Relaxed surfaces of SrCaTbBiO6 (P21)

Miller indices refer to the conventional cell with roughly a = 5.8 Å, b = 6.0 Å, c = 8.3 Å, beta = 89.8°. A slab's termination, or an adsorbate's site, needn't be the most stable one. Unless it was free, the lattice is the bulk crystal's, which may come from another functional.

A (001) slab (4 Bi, 4 Ca, 24 O, 4 Sr and 4 Tb atoms), relaxed in r2SCAN+rVV10 with the first 17 atoms held:
40
Lattice="5.7729 0 0 0 5.9701 0 0 0 30.527" pbc="T T F"
O 3.797 5.764 12.006
O 5.442 1.728 13.547
O 0.288 4.812 13.603
Tb 1.472 2.967 14.025
Bi 4.367 5.961 14.037
O 2.659 1.118 14.513
O 3.298 4.208 14.534
O 5.058 0.334 15.993
Ca 1.526 5.642 16.048
Ca 4.293 2.657 16.07
O 0.761 3.319 16.125
O 2.521 1.223 17.584
O 3.16 4.103 17.605
Bi 1.451 2.976 18.082
Tb 4.347 5.952 18.093
O 5.531 1.827 18.515
O 0.377 4.713 18.572
O 4.992 0.376 7.75
O 0.857 3.325 7.814
Ca 4.53 2.527 8.017
Ca 1.234 5.6 8.009
O 2.476 1.174 9.278
O 3.243 4.007 9.33
Bi 1.477 2.96 9.761
Tb 4.298 5.919 9.763
O 5.496 1.865 10.202
O 0.437 4.771 10.197
O 1.998 2.783 11.804
Sr 1.36 0.299 11.918
Sr 4.438 3.278 11.914
O 1.98 2.811 20.169
O 3.81 5.785 20.232
Sr 1.375 0.271 20.264
Sr 4.462 3.228 20.276
O 5.578 1.604 21.909
O 0.183 4.718 21.886
Bi 4.3 5.964 22.215
Tb 1.562 3.019 22.321
O 2.688 1.155 22.607
O 3.317 4.231 22.664

A (100) slab (4 Bi, 4 Ca, 24 O, 4 Sr and 4 Tb atoms), relaxed in r2SCAN+rVV10:
40
Lattice="5.9701 0 0 0 8.293 0 0 0 26.4076" pbc="T T F"
O 5.209 2.108 8.039
O 4.901 6.116 8.067
O 2.546 4.21 8.165
Ca 0.24 4.059 8.621
Sr 0.16 8.255 8.686
Tb 3.266 2.167 8.81
O 2.788 8.194 8.945
Bi 3.096 6.068 8.955
O 1.186 5.975 9.817
O 1.283 2.578 10.183
O 4.117 2.563 10.762
O 3.873 5.781 10.818
O 5.69 0.098 11.078
Bi 5.936 2.103 11.743
Tb 5.921 6.215 11.721
Sr 3.176 0.01 11.776
Ca 2.627 4.018 11.789
O 0.275 4.098 12.397
O 1.655 1.593 12.908
O 1.717 6.69 13.022
O 4.702 1.624 13.386
O 4.64 6.721 13.499
O 3.26 4.216 14.011
Sr 0.191 0.012 14.632
Ca 5.612 4.296 14.619
Tb 2.936 2.099 14.687
Bi 2.951 6.211 14.664
O 2.705 8.216 15.33
O 0.887 2.533 15.589
O 1.132 5.751 15.645
O 4.268 5.736 16.224
O 4.171 2.339 16.591
O 5.773 0.121 17.463
Bi 0.111 2.247 17.452
Tb 0.281 6.147 17.598
Sr 3.146 0.06 17.721
Ca 3.225 4.255 17.787
O 5.531 4.104 18.242
O 1.916 2.198 18.34
O 2.224 6.207 18.369

A (001) slab (4 Bi, 4 Ca, 24 O, 4 Sr and 4 Tb atoms), relaxed in r2SCAN+rVV10 with the first 16 atoms held:
40
Lattice="5.7729 0 0 0 5.9701 0 0 0 30.4452" pbc="T T F"
Ca 4.293 2.657 11.951
O 0.761 3.319 12.006
O 2.521 1.223 13.465
O 3.16 4.103 13.486
Bi 1.451 2.976 13.962
Tb 4.347 5.952 13.974
O 5.531 1.827 14.396
O 0.377 4.713 14.452
O 2.022 2.779 15.993
Sr 1.384 0.289 16.086
Sr 4.45 3.274 16.087
O 3.812 5.764 16.179
O 5.457 1.728 17.72
O 0.303 4.812 17.776
Tb 1.487 2.967 18.199
Bi 4.383 5.961 18.21
O 1.989 2.709 7.747
Sr 1.557 0.346 7.938
Sr 4.263 3.269 7.921
O 3.913 5.72 7.871
O 5.425 1.747 9.412
O 0.38 4.876 9.516
Tb 1.466 2.975 9.872
Bi 4.402 5.954 9.894
O 2.632 1.055 10.334
O 3.378 4.138 10.333
O 5.039 0.333 11.862
Ca 1.513 5.64 11.924
O 2.692 1.129 18.716
O 3.313 4.215 18.699
O 5.059 0.301 20.218
O 0.738 3.346 20.248
Ca 4.273 2.668 20.306
Ca 1.597 5.672 20.299
O 3.1 4.242 21.712
O 2.667 1.392 21.751
Bi 1.402 3.021 22.151
Tb 4.494 5.943 22.283
O 5.52 1.918 22.596
O 0.531 4.803 22.695

A (11-2) slab (8 Bi, 8 Ca, 48 O, 8 Sr and 8 Tb atoms), relaxed in r2SCAN+rVV10 with the first 32 atoms held:
80
Lattice="8.3047 0 0 0.2681 11.7408 0 0 0 26.6414" pbc="T T F"
O 7.271 3.732 11.172
Ca 7.242 6.421 11.655
Ca 3.006 6.466 11.731
Tb 1.121 3.694 11.822
Bi 5.273 3.71 11.823
O 7.428 10.144 11.836
O 3.429 8.82 11.91
Tb 1.268 9.499 11.868
Bi 5.433 9.49 11.876
Sr 7.572 0.831 11.95
Sr 3.294 0.923 12.041
O 3.27 3.7 12.425
O 5.528 1.889 12.874
O 0.743 5.593 12.998
O 6.16 7.926 13.079
O 1.77 11.307 13.076
O 0.613 2.315 13.563
O 5.775 4.766 13.568
O 5.056 10.578 13.634
O 1.027 8.55 13.889
O 3.258 6.67 14.103
Ca 3.229 9.359 14.586
Ca 7.298 9.404 14.663
O 7.453 0.017 14.841
Bi 1.151 0.687 14.807
Tb 5.292 0.696 14.8
O 3.147 1.341 14.768
Bi 1.26 6.648 14.754
Tb 5.412 6.631 14.753
Sr 3.559 3.768 14.882
Sr 7.586 3.86 14.973
O 7.561 6.638 15.357
O 0.766 8.14 7.8
O 5.518 10.397 7.954
O 0.83 2.765 8.102
O 5.079 4.391 8.112
O 3.003 0.935 8.333
Ca 3.18 3.413 8.749
Tb 5.093 0.511 8.89
Ca 7.062 3.544 8.863
Tb 5.285 6.327 8.915
Sr 3.526 9.518 8.924
Bi 1.051 0.944 8.966
Bi 1.164 6.624 9.019
O 3.217 7.095 8.961
Sr 7.51 9.615 8.966
O 7.523 5.855 9.097
O 7.279 0.822 9.219
O 1.435 10.728 9.739
O 1.887 4.938 10.033
O 4.756 2.471 10.199
O 5.812 8.28 10.177
O 4.813 11.1 10.661
O 1.383 1.75 10.792
O 0.867 7.588 10.809
O 5.043 5.608 10.959
O 1.52 4.817 15.779
O 5.09 8.598 15.795
O 5.728 2.548 15.897
O 2.212 10.856 15.949
O 0.779 1.925 16.457
O 1.754 7.791 16.47
O 4.861 5.288 16.636
O 5.354 11.495 16.976
O 7.543 9.633 17.167
Ca 2.904 0.725 17.555
Ca 7.376 0.695 17.587
O 7.399 4.334 17.559
Bi 5.478 9.51 17.593
O 3.399 3.026 17.694
Bi 5.461 3.53 17.668
Tb 1.433 9.801 17.673
Tb 1.309 3.886 17.777
Sr 7.825 6.747 17.818
Sr 3.467 6.863 18.018
O 3.535 9.527 18.271
O 1.246 11.716 18.489
O 1.534 5.727 18.716
O 5.788 7.82 18.651
O 6.066 2.085 18.879

A (100) slab (4 Bi, 4 Ca, 24 O, 4 Sr and 4 Tb atoms), relaxed in r2SCAN+rVV10:
40
Lattice="5.9701 0 0 0 8.293 0 0 0 26.4513" pbc="T T F"
O 3.772 5.99 8.033
O 4.044 2.209 8.098
O 0.193 0.076 8.287
Sr 2.833 8.197 8.496
O 0.466 4.042 8.798
Ca 2.828 4.11 8.798
Tb 5.708 6.197 8.814
Bi 5.854 2.036 8.97
O 1.76 1.765 9.884
O 1.713 6.635 10.129
O 4.817 6.594 10.742
O 5.06 1.914 10.848
O 3.333 4.219 11.059
Tb 2.988 2.103 11.738
Bi 2.991 6.193 11.706
Sr 0.324 8.245 11.728
Ca 5.611 4.124 12.01
O 2.838 8.224 12.303
O 1.288 5.655 12.886
O 1.213 2.634 13.049
O 4.198 5.691 13.403
O 4.273 2.67 13.565
O 5.823 0.101 14.148
Ca 2.626 4.201 14.441
Sr 3.309 0.08 14.723
Bi 0.006 2.132 14.745
Tb 0.003 6.222 14.713
O 0.348 4.106 15.393
O 2.075 6.411 15.604
O 1.832 1.731 15.709
O 4.698 1.69 16.322
O 4.745 6.56 16.567
Bi 2.869 6.288 17.481
Tb 2.723 2.127 17.637
Ca 5.813 4.214 17.653
O 3.451 4.283 17.653
Sr 5.818 0.128 17.955
O 3.178 8.249 18.164
O 0.787 2.335 18.418
O 1.058 6.116 18.353

A (001) slab (4 Bi, 4 Ca, 24 O, 4 Sr and 4 Tb atoms), relaxed in r2SCAN+rVV10:
40
Lattice="5.7729 0 0 0 5.9701 0 0 0 31.9636" pbc="T T F"
O 0.706 3.216 7.743
Ca 4.387 2.716 8.117
O 2.776 1.402 9.206
O 3.251 4.126 9.343
Bi 1.465 3.042 9.607
Tb 4.281 5.944 9.899
O 5.566 1.761 10.037
O 0.267 4.636 10.311
O 1.974 2.776 11.698
Sr 1.333 0.3 11.795
Sr 4.437 3.225 11.803
O 3.749 5.759 11.967
O 5.455 1.695 13.447
O 0.282 4.817 13.528
Tb 1.479 2.969 13.901
Bi 4.375 5.951 13.996
O 2.683 1.135 14.449
O 3.296 4.208 14.46
O 5.063 0.331 15.943
Ca 4.284 2.653 15.998
O 0.756 3.316 16.021
Ca 1.535 5.638 15.965
O 2.523 1.223 17.504
O 3.136 4.12 17.515
Bi 1.444 2.966 17.968
Tb 4.34 5.954 18.063
O 5.537 1.832 18.436
O 0.364 4.68 18.517
O 2.07 2.774 19.997
Sr 1.382 0.24 20.161
Sr 4.486 3.285 20.168
O 3.844 5.761 20.266
O 5.551 1.651 21.652
O 0.253 4.746 21.927
Tb 1.538 2.959 22.065
Bi 4.354 0.057 22.356
O 2.568 1.141 22.62
O 3.043 4.387 22.758
Ca 1.431 5.702 23.847
O 5.113 0.231 24.22

A (001) slab (6 Bi, 6 Ca, 36 O, 6 Sr and 6 Tb atoms), relaxed in r2SCAN+rVV10 with the first 26 atoms held:
60
Lattice="5.7729 0 0 0 5.9701 0 0 0 38.82" pbc="T T F"
O 2.659 1.118 14.513
O 3.298 4.208 14.534
O 5.058 0.334 15.993
Ca 1.526 5.642 16.048
Ca 4.293 2.657 16.07
O 0.761 3.319 16.125
O 2.521 1.223 17.584
O 3.16 4.103 17.605
Bi 1.451 2.976 18.082
Tb 4.347 5.952 18.093
O 5.531 1.827 18.515
O 0.377 4.713 18.572
O 2.022 2.779 20.112
Sr 1.384 0.289 20.205
Sr 4.45 3.274 20.206
O 3.812 5.764 20.299
O 5.457 1.728 21.84
O 0.303 4.812 21.896
Tb 1.487 2.967 22.318
Bi 4.383 5.961 22.33
O 2.674 1.118 22.806
O 3.313 4.208 22.827
O 5.073 0.334 24.286
Ca 1.541 5.642 24.341
Ca 4.308 2.657 24.363
O 0.776 3.319 24.418
O 4.994 0.374 7.757
O 0.861 3.324 7.817
Ca 4.534 2.525 8.023
Ca 1.238 5.599 8.013
O 2.479 1.174 9.283
O 3.247 4.007 9.335
Bi 1.481 2.96 9.764
Tb 4.302 5.919 9.769
O 5.499 1.866 10.206
O 0.441 4.771 10.201
O 2.002 2.783 11.807
Sr 1.362 0.3 11.922
Sr 4.442 3.279 11.92
O 3.802 5.764 12.018
O 5.446 1.728 13.55
O 0.287 4.809 13.599
Tb 1.475 2.97 14.026
Bi 4.367 5.961 14.037
O 2.541 1.239 25.894
O 3.164 4.092 25.902
Bi 1.457 2.975 26.389
Tb 4.368 5.933 26.37
O 5.559 1.815 26.843
O 0.399 4.708 26.873
O 1.994 2.818 28.473
O 3.83 5.783 28.518
Sr 1.393 0.273 28.563
Sr 4.469 3.22 28.584
O 5.593 1.603 30.212
O 0.196 4.717 30.183
Bi 4.314 5.963 30.504
Tb 1.574 3.021 30.622
O 2.704 1.156 30.895
O 3.33 4.234 30.961

A (001) slab (6 Bi, 6 Ca, 36 O, 6 Sr and 6 Tb atoms), relaxed in r2SCAN+rVV10 with the first 26 atoms held:
60
Lattice="5.7729 0 0 0 5.9701 0 0 0 38.7381" pbc="T T F"
O 5.531 1.827 14.396
O 0.377 4.713 14.452
O 2.022 2.779 15.993
Sr 1.384 0.289 16.086
Sr 4.45 3.274 16.087
O 3.812 5.764 16.179
O 5.457 1.728 17.72
O 0.303 4.812 17.776
Tb 1.487 2.967 18.199
Bi 4.383 5.961 18.21
O 2.674 1.118 18.687
O 3.313 4.208 18.708
O 5.073 0.334 20.167
Ca 4.308 2.657 20.244
Ca 1.541 5.642 20.222
O 0.776 3.319 20.299
O 2.536 1.223 21.758
O 3.175 4.103 21.779
Bi 1.467 2.976 22.255
Tb 4.362 5.952 22.267
O 5.546 1.827 22.689
O 0.392 4.713 22.745
O 2.037 2.779 24.286
Sr 1.399 0.289 24.379
Sr 4.465 3.274 24.38
O 3.827 5.764 24.472
O 1.999 2.703 7.754
Sr 1.573 0.339 7.944
Sr 4.276 3.259 7.929
O 3.932 5.712 7.873
O 5.436 1.742 9.425
O 0.399 4.874 9.529
Tb 1.481 2.967 9.879
Bi 4.414 5.945 9.898
O 2.638 1.039 10.332
O 3.399 4.121 10.333
O 5.043 0.327 11.868
Ca 1.515 5.636 11.925
Ca 4.312 2.648 11.964
O 0.771 3.316 12.02
O 2.524 1.225 13.457
O 3.161 4.105 13.476
Bi 1.454 2.976 13.962
Tb 4.344 5.951 13.977
O 5.49 1.703 26.028
O 0.299 4.8 26.033
Tb 1.509 2.981 26.476
Bi 4.403 5.954 26.51
O 2.716 1.133 27.011
O 3.332 4.211 26.995
O 5.082 0.29 28.516
O 0.759 3.356 28.534
Ca 4.297 2.663 28.595
Ca 1.623 5.684 28.604
O 2.691 1.393 30.047
O 3.124 4.242 30.005
Bi 1.425 3.024 30.436
Tb 4.518 5.941 30.58
O 5.546 1.917 30.881
O 0.557 4.804 30.992

A (100) slab (6 Bi, 6 Ca, 36 O, 6 Sr and 6 Tb atoms), relaxed in r2SCAN+rVV10 with the first 26 atoms held:
60
Lattice="5.9701 0 0 0 8.293 0 0 0 32.1805" pbc="T T F"
O 0.334 4.09 12.466
O 1.728 1.644 12.854
O 1.827 6.613 12.935
O 4.812 1.701 13.473
O 4.713 6.67 13.553
O 3.319 4.225 13.942
Sr 0.289 0.013 14.557
Bi 2.976 6.182 14.629
Tb 2.967 2.126 14.656
Ca 5.642 4.149 14.707
O 2.779 8.214 15.195
O 1.223 5.687 15.699
O 1.118 2.616 15.843
O 4.103 5.709 16.338
O 4.208 2.638 16.482
O 5.764 0.111 16.985
Ca 2.657 4.176 17.474
Tb 5.952 6.199 17.524
Sr 3.274 0.019 17.623
Bi 5.961 2.143 17.552
O 0.334 4.1 18.239
O 1.728 1.655 18.627
O 1.827 6.624 18.708
O 4.812 1.712 19.246
O 4.713 6.681 19.326
O 3.319 4.235 19.715
O 4.918 6.145 8.046
O 5.22 2.116 8.053
O 2.575 4.219 8.161
Ca 0.258 4.08 8.593
Sr 0.176 8.268 8.735
Tb 3.281 2.178 8.825
Bi 3.12 6.078 8.949
O 2.811 8.206 8.981
O 1.214 5.971 9.824
O 1.278 2.612 10.165
O 4.127 2.538 10.793
O 3.937 5.766 10.788
O 5.73 0.097 11.148
Tb 5.949 6.179 11.75
Sr 3.226 0.011 11.784
Bi 5.969 2.128 11.754
Ca 2.641 4.049 11.77
Sr 0.241 0.021 20.397
Tb 2.964 2.146 20.431
Ca 5.626 4.275 20.411
Bi 2.984 6.197 20.427
O 2.745 8.228 21.033
O 0.952 2.559 21.392
O 1.142 5.787 21.388
O 4.264 5.713 22.015
O 4.199 2.354 22.356
O 5.796 0.119 23.2
Bi 0.135 2.247 23.232
Sr 3.161 0.056 23.446
Tb 0.296 6.147 23.355
Ca 3.243 4.245 23.587
O 5.56 4.106 24.02
O 1.933 2.18 24.134
O 2.235 6.208 24.127
